Relaxed crystal structures

La2Ni4Ge3P (P4mm), relaxed in r2SCAN:
{"group": "P4mm", "cell": {"a": 4.125, "c": 9.898}, "sites": [["La", "1a", 0, 0, 0], ["La", "1b", 0.5, 0.5, 0.4907], ["Ni", "2c", 0.5, 0, 0.2358], ["Ni", "2c", 0.5, 0, 0.7471], ["Ge", "1a", 0, 0, 0.3586], ["Ge", "1a", 0, 0, 0.6296], ["Ge", "1b", 0.5, 0.5, 0.8615], ["P", "1b", 0.5, 0.5, 0.1343]]}

La2Pt4Ge3P (P4mm), relaxed in r2SCAN:
{"group": "P4mm", "cell": {"a": 4.371, "c": 9.96}, "sites": [["La", "1a", 0, 0, 0], ["La", "1b", 0.5, 0.5, 0.4993], ["Pt", "2c", 0.5, 0, 0.2416], ["Ge", "2c", 0.5, 0, 0.7519], ["Ge", "1a", 0, 0, 0.3784], ["Pt", "1a", 0, 0, 0.627], ["Pt", "1b", 0.5, 0.5, 0.8815], ["P", "1b", 0.5, 0.5, 0.1222]]}

La3GeC (P4/mmm), relaxed in r2SCAN:
{"group": "P4/mmm", "cell": {"a": 4.003, "c": 8.069}, "sites": [["Ge", "1a", 0, 0, 0], ["La", "1b", 0, 0, 0.5], ["La", "2h", 0.5, 0.5, 0.1924], ["C", "1d", 0.5, 0.5, 0.5]]}

La3GeN (P4/mmm), relaxed in r2SCAN:
{"group": "P4/mmm", "cell": {"a": 3.959, "c": 7.868}, "sites": [["Ge", "1a", 0, 0, 0], ["La", "1b", 0, 0, 0.5], ["La", "2h", 0.5, 0.5, 0.1984], ["N", "1d", 0.5, 0.5, 0.5]]}

La5YGe2N2 (P4mm), relaxed in r2SCAN:
{"group": "P4mm", "cell": {"a": 5.564, "c": 7.767}, "sites": [["Ge", "2c", 0.5, 0, 0.005], ["La", "2c", 0.5, 0, 0.4784], ["Y", "1a", 0, 0, 0.1849], ["N", "1a", 0, 0, 0.4766], ["La", "1a", 0, 0, 0.7844], ["La", "1b", 0.5, 0.5, 0.1819], ["N", "1b", 0.5, 0.5, 0.4875], ["La", "1b", 0.5, 0.5, 0.7881]]}

La2Pt2GeSi5 (P4mm), relaxed in r2SCAN:
{"group": "P4mm", "cell": {"a": 4.384, "c": 9.744}, "sites": [["La", "1a", 0, 0, 0], ["La", "1b", 0.5, 0.5, 0.5014], ["Si", "2c", 0.5, 0, 0.2592], ["Si", "2c", 0.5, 0, 0.7652], ["Ge", "1a", 0, 0, 0.4014], ["Pt", "1a", 0, 0, 0.6598], ["Si", "1b", 0.5, 0.5, 0.9015], ["Pt", "1b", 0.5, 0.5, 0.1524]]}

La2Pt2GeSi5 (P4mm), relaxed in PBEsol:
{"group": "P4mm", "cell": {"a": 4.351, "c": 9.67}, "sites": [["La", "1a", 0, 0, 0], ["La", "1b", 0.5, 0.5, 0.5017], ["Si", "2c", 0.5, 0, 0.2592], ["Si", "2c", 0.5, 0, 0.7654], ["Ge", "1a", 0, 0, 0.4018], ["Pt", "1a", 0, 0, 0.6587], ["Si", "1b", 0.5, 0.5, 0.9017], ["Pt", "1b", 0.5, 0.5, 0.1514]]}

La2PdPtGe6 (P4mm), relaxed in r2SCAN:
{"group": "P4mm", "cell": {"a": 4.535, "c": 9.869}, "sites": [["La", "1a", 0, 0, 0], ["La", "1b", 0.5, 0.5, 0.4989], ["Ge", "2c", 0.5, 0, 0.259], ["Ge", "2c", 0.5, 0, 0.7598], ["Ge", "1a", 0, 0, 0.4019], ["Pd", "1a", 0, 0, 0.6522], ["Ge", "1b", 0.5, 0.5, 0.9028], ["Pt", "1b", 0.5, 0.5, 0.1523]]}

La2PdPtGe5As (P4mm), relaxed in r2SCAN:
{"group": "P4mm", "cell": {"a": 4.581, "c": 9.738}, "sites": [["La", "1a", 0, 0, 0], ["La", "1b", 0.5, 0.5, 0.508], ["Ge", "2c", 0.5, 0, 0.2629], ["Ge", "2c", 0.5, 0, 0.7646], ["As", "1a", 0, 0, 0.4021], ["Pd", "1a", 0, 0, 0.6585], ["Ge", "1b", 0.5, 0.5, 0.907], ["Pt", "1b", 0.5, 0.5, 0.1616]]}

La2PdCuGe6 (P4mm), relaxed in PBEsol:
{"group": "P4mm", "cell": {"a": 4.508, "c": 9.561}, "sites": [["La", "1a", 0, 0, 0], ["La", "1b", 0.5, 0.5, 0.4979], ["Ge", "2c", 0.5, 0, 0.2498], ["Ge", "2c", 0.5, 0, 0.7569], ["Ge", "1a", 0, 0, 0.3913], ["Pd", "1a", 0, 0, 0.6464], ["Ge", "1b", 0.5, 0.5, 0.9021], ["Cu", "1b", 0.5, 0.5, 0.1485]]}

La2PdCuGe6 (P4mm), relaxed in r2SCAN:
{"group": "P4mm", "cell": {"a": 4.55, "c": 9.64}, "sites": [["La", "1a", 0, 0, 0], ["La", "1b", 0.5, 0.5, 0.497], ["Ge", "2c", 0.5, 0, 0.25], ["Ge", "2c", 0.5, 0, 0.7556], ["Ge", "1a", 0, 0, 0.3896], ["Pd", "1a", 0, 0, 0.6462], ["Ge", "1b", 0.5, 0.5, 0.9], ["Cu", "1b", 0.5, 0.5, 0.1476]]}

La2PtCuGe6 (P4mm), relaxed in r2SCAN:
{"group": "P4mm", "cell": {"a": 4.554, "c": 9.626}, "sites": [["La", "1a", 0, 0, 0], ["La", "1b", 0.5, 0.5, 0.4973], ["Ge", "2c", 0.5, 0, 0.2514], ["Ge", "2c", 0.5, 0, 0.7564], ["Ge", "1a", 0, 0, 0.3909], ["Pt", "1a", 0, 0, 0.6472], ["Ge", "1b", 0.5, 0.5, 0.9006], ["Cu", "1b", 0.5, 0.5, 0.1485]]}

La2NiPtGe6 (P4mm), relaxed in r2SCAN:
{"group": "P4mm", "cell": {"a": 4.472, "c": 9.789}, "sites": [["La", "1a", 0, 0, 0], ["La", "1b", 0.5, 0.5, 0.4909], ["Ge", "2c", 0.5, 0, 0.2496], ["Ge", "2c", 0.5, 0, 0.7618], ["Ge", "1a", 0, 0, 0.3996], ["Pt", "1a", 0, 0, 0.651], ["Ge", "1b", 0.5, 0.5, 0.9167], ["Ni", "1b", 0.5, 0.5, 0.1568]]}

La2PdPtGe4Si2 (P4mm), relaxed in PBEsol:
{"group": "P4mm", "cell": {"a": 4.445, "c": 9.673}, "sites": [["La", "1a", 0, 0, 0], ["La", "1b", 0.5, 0.5, 0.4996], ["Ge", "2c", 0.5, 0, 0.2605], ["Ge", "2c", 0.5, 0, 0.7604], ["Si", "1a", 0, 0, 0.3989], ["Pd", "1a", 0, 0, 0.6427], ["Si", "1b", 0.5, 0.5, 0.8994], ["Pt", "1b", 0.5, 0.5, 0.1423]]}

LaPdSnGe2 (P4mm), relaxed in PBEsol:
{"group": "P4mm", "cell": {"a": 4.59, "c": 10.159}, "sites": [["La", "1a", 0, 0, 0], ["La", "1b", 0.5, 0.5, 0.5324], ["Sn", "2c", 0.5, 0, 0.2751], ["Ge", "2c", 0.5, 0, 0.7749], ["Ge", "1a", 0, 0, 0.4395], ["Pd", "1a", 0, 0, 0.6771], ["Ge", "1b", 0.5, 0.5, 0.9096], ["Pd", "1b", 0.5, 0.5, 0.1473]]}

LaAcPt2Ge6 (P4mm), relaxed in r2SCAN:
{"group": "P4mm", "cell": {"a": 4.57, "c": 9.916}, "sites": [["La", "1a", 0, 0, 0], ["Ac", "1b", 0.5, 0.5, 0.5027], ["Ge", "2c", 0.5, 0, 0.257], ["Ge", "2c", 0.5, 0, 0.763], ["Ge", "1a", 0, 0, 0.401], ["Pt", "1a", 0, 0, 0.6553], ["Ge", "1b", 0.5, 0.5, 0.9035], ["Pt", "1b", 0.5, 0.5, 0.152]]}
